Relaxed structures: P63/mmc CaIn2P2(0001) on R-3c Al2O3(0001)

4 cells of CaIn2P2(0001) on 3 of Al2O3(0001), with [2-1-10] along [10-10]; the film is strained by +1.9% and +1.9% in the plane and −1.1% along its normal. The learned potential PET-MAD placed the film on the substrate, for up to three pairs of terminations. DFT then relaxed up to 6 Å on each side of the interface, with the rest of the substrate held and the rest of the film rigid, and the same atoms of each slab alone.

The interface (48 Al, 12 Ca, 24 In, 72 O and 24 P atoms), relaxed in r2SCAN+rVV10:
180
Lattice="0 8.2256 0 -7.1236 -4.1128 0 0 0 56" pbc="T T F"
Al -2.374 -1.37 7.438
Al -4.748 2.742 7.438
Al 0.001 2.742 7.438
O -6.32 -2.845 7.631
O -4.053 -1.332 7.63
O -6.249 0.062 7.631
O -1.5 0.062 7.631
O -3.945 1.268 7.631
O -6.427 2.781 7.63
O -1.678 2.781 7.63
O -3.874 4.175 7.631
O -1.571 5.381 7.631
Al -2.374 1.37 8.514
Al -4.749 5.483 8.514
Al 0 5.483 8.514
Al -4.749 0 8.777
Al 0 0 8.777
Al -2.374 4.112 8.777
O -5.489 -1.463 9.777
O -3.112 0.089 9.778
O -5.646 1.371 9.779
O -0.896 1.371 9.779
O -3.115 2.649 9.777
O -5.486 4.202 9.778
O -0.737 4.202 9.778
O -3.271 5.484 9.779
O -0.74 6.762 9.777
Al -4.749 2.741 10.652
Al 0 2.741 10.652
Al -2.374 6.854 10.652
Al -4.749 -2.742 11.109
Al -2.375 1.371 11.109
Al 0 5.484 11.109
O -6.396 -2.631 11.955
O -3.829 -1.371 11.955
O -6.396 -0.111 11.955
O -1.647 -0.111 11.955
O -4.022 1.482 11.955
O -6.203 2.742 11.955
O -1.454 2.742 11.955
O -4.022 4.001 11.955
O -1.647 5.595 11.955
Al -4.749 0 12.793
Al 0 0 12.793
Al -2.374 4.113 12.793
Al -2.374 -1.371 13.275
Al -4.749 2.742 13.275
Al 0 2.742 13.275
O -5.476 -1.259 14.114
O -3.295 0 14.114
O -5.476 1.26 14.114
O -0.727 1.259 14.114
O -3.102 2.853 14.114
O -5.669 4.113 14.114
O -0.92 4.113 14.114
O -3.102 5.372 14.114
O -0.727 6.966 14.114
Al -4.749 -2.742 14.951
Al -2.374 1.371 14.951
Al 0 5.484 14.951
Al -4.749 0 15.434
Al 0 0 15.434
Al -2.374 4.113 15.434
O -6.203 -2.742 16.272
O -4.022 -1.482 16.272
O -6.396 0.111 16.272
O -1.647 0.111 16.272
O -3.829 1.371 16.272
O -6.396 2.63 16.272
O -1.647 2.631 16.272
O -4.022 4.224 16.272
O -1.454 5.484 16.272
Al -2.374 -1.371 17.11
Al -4.749 2.742 17.11
Al 0 2.742 17.11
Al -4.749 -2.742 17.593
Al -2.374 1.371 17.593
Al 0 5.484 17.593
O -5.669 -1.371 18.431
O -3.102 -0.111 18.431
O -5.476 1.482 18.431
O -0.727 1.482 18.431
O -3.295 2.742 18.431
O -5.476 4.001 18.431
O -0.727 4.001 18.431
O -3.102 5.595 18.431
O -0.92 6.855 18.431
Al -7.121 -4.107 19.262
Al -4.745 0 19.286
Al -2.376 4.11 19.253
Al -7.107 -1.363 19.737
Al -4.756 2.747 19.758
Al -2.382 6.845 19.757
O -1.634 2.865 20.538
O -6.4 -2.855 20.553
O -4.001 -1.253 20.642
O -6.199 0.023 20.589
O -1.511 -0.03 20.65
O -3.992 1.256 20.64
O -6.43 2.817 20.627
O -3.848 4.135 20.572
O -1.619 5.41 20.616
Al -2.329 1.441 21.5
Al -4.785 -2.729 21.58
Al -7.106 1.333 21.578
Al -2.36 4.133 21.829
Al -4.758 0.001 21.918
Al -0.036 0 21.867
O -0.916 1.323 22.646
O -3.053 2.68 22.637
O -5.506 -1.412 22.698
O -5.587 4.218 22.679
O -0.788 4.225 22.714
O -3.269 5.399 22.732
O -5.609 1.378 22.791
O -0.724 6.852 23.013
O -3.296 0.039 23.131
Al -4.688 2.827 23.109
Al -0.044 2.72 23.181
Al -2.451 6.743 23.379
In -7.106 2.376 25.157
In -3.71 0.506 25.278
In -3.924 4.096 25.335
In -0.18 2.313 25.668
P -2.559 6.386 25.931
P -6.013 0.418 26.519
P -6.221 4.311 26.733
P -2.544 2.256 26.792
Ca -4.934 -1.793 28.257
Ca -1.343 4.398 28.266
Ca -1.376 0.252 28.381
Ca -4.919 2.346 28.431
P -3.736 0.273 30.097
P -0.174 2.329 30.097
P -3.736 4.386 30.097
P -0.174 6.442 30.097
In -6.112 0.272 31.245
In -2.55 2.328 31.245
In -6.112 4.384 31.245
In -2.55 6.441 31.245
In -6.112 0.274 34.024
In -2.55 2.331 34.024
In -6.112 4.387 34.024
In -2.55 6.443 34.024
P -3.737 0.275 35.172
P -0.175 2.331 35.172
P -3.737 4.388 35.172
P -0.175 6.444 35.172
Ca -4.924 -1.78 36.939
Ca -1.362 0.277 36.939
Ca -4.924 2.333 36.939
Ca -1.362 4.39 36.939
P -6.111 0.275 38.707
P -2.549 2.332 38.707
P -6.111 4.388 38.707
P -2.549 6.445 38.707
In -3.737 0.276 39.855
In -0.175 2.332 39.855
In -3.737 4.389 39.855
In -0.175 6.445 39.855
In -3.736 0.274 42.636
In -0.174 2.331 42.636
In -3.736 4.387 42.636
In -0.174 6.443 42.636
P -6.11 0.273 43.786
P -2.548 2.329 43.786
P -6.11 4.386 43.786
P -2.548 6.442 43.786
Ca -4.92 -1.783 45.572
Ca -1.359 0.273 45.572
Ca -4.92 2.33 45.572
Ca -1.359 4.386 45.572
P -3.734 0.273 47.279
P -0.172 2.329 47.279
P -3.734 4.386 47.279
P -0.172 6.442 47.279
In -6.11 0.269 48.508
In -2.548 2.326 48.508
In -6.11 4.382 48.508
In -2.548 6.438 48.508

The strained slab of P63/mmc CaIn2P2(0001) alone (12 Ca, 24 In and 24 P atoms), relaxed in r2SCAN+rVV10:
60
Lattice="0 8.2256 0 -7.1236 -4.1128 0 0 0 38.4" pbc="T T F"
In -3.347 0.337 7.338
In -3.347 4.449 7.337
In -0.026 2.406 8.468
In -0.025 6.518 8.468
P -5.782 0.35 8.937
P -5.783 4.463 8.938
P -2.383 2.383 9.103
P -2.383 6.495 9.103
Ca -4.64 -1.71 10.832
Ca -4.64 2.403 10.832
Ca -1.238 0.337 10.876
Ca -1.238 4.45 10.876
P -7.09 -1.709 12.625
P -3.528 0.347 12.625
P -7.09 2.404 12.625
P -3.528 4.46 12.625
In -5.904 0.346 13.773
In -2.342 2.402 13.773
In -5.904 4.459 13.773
In -2.342 6.515 13.773
In -5.904 0.348 16.552
In -2.342 2.405 16.552
In -5.904 4.461 16.552
In -2.342 6.518 16.552
P -7.091 -1.707 17.7
P -3.529 0.349 17.7
P -7.091 2.406 17.7
P -3.529 4.462 17.7
Ca -4.716 -1.705 19.466
Ca -1.154 0.351 19.466
Ca -4.716 2.408 19.466
Ca -1.154 4.464 19.466
P -5.903 0.35 21.235
P -2.341 2.406 21.235
P -5.903 4.463 21.235
P -2.341 6.519 21.235
In -7.091 -1.706 22.383
In -3.529 0.35 22.383
In -7.091 2.407 22.383
In -3.529 4.463 22.383
In -7.09 -1.708 25.163
In -3.528 0.348 25.163
In -7.09 2.405 25.163
In -3.528 4.461 25.163
P -5.902 0.347 26.313
P -2.34 2.404 26.313
P -5.902 4.46 26.313
P -2.34 6.516 26.313
Ca -4.713 -1.709 28.1
Ca -1.151 0.348 28.1
Ca -4.713 2.404 28.1
Ca -1.151 4.461 28.1
P -7.088 -1.709 29.806
P -3.526 0.347 29.806
P -7.088 2.404 29.806
P -3.526 4.46 29.806
In -5.902 0.343 31.036
In -2.341 2.4 31.036
In -5.902 4.456 31.036
In -2.341 6.513 31.036
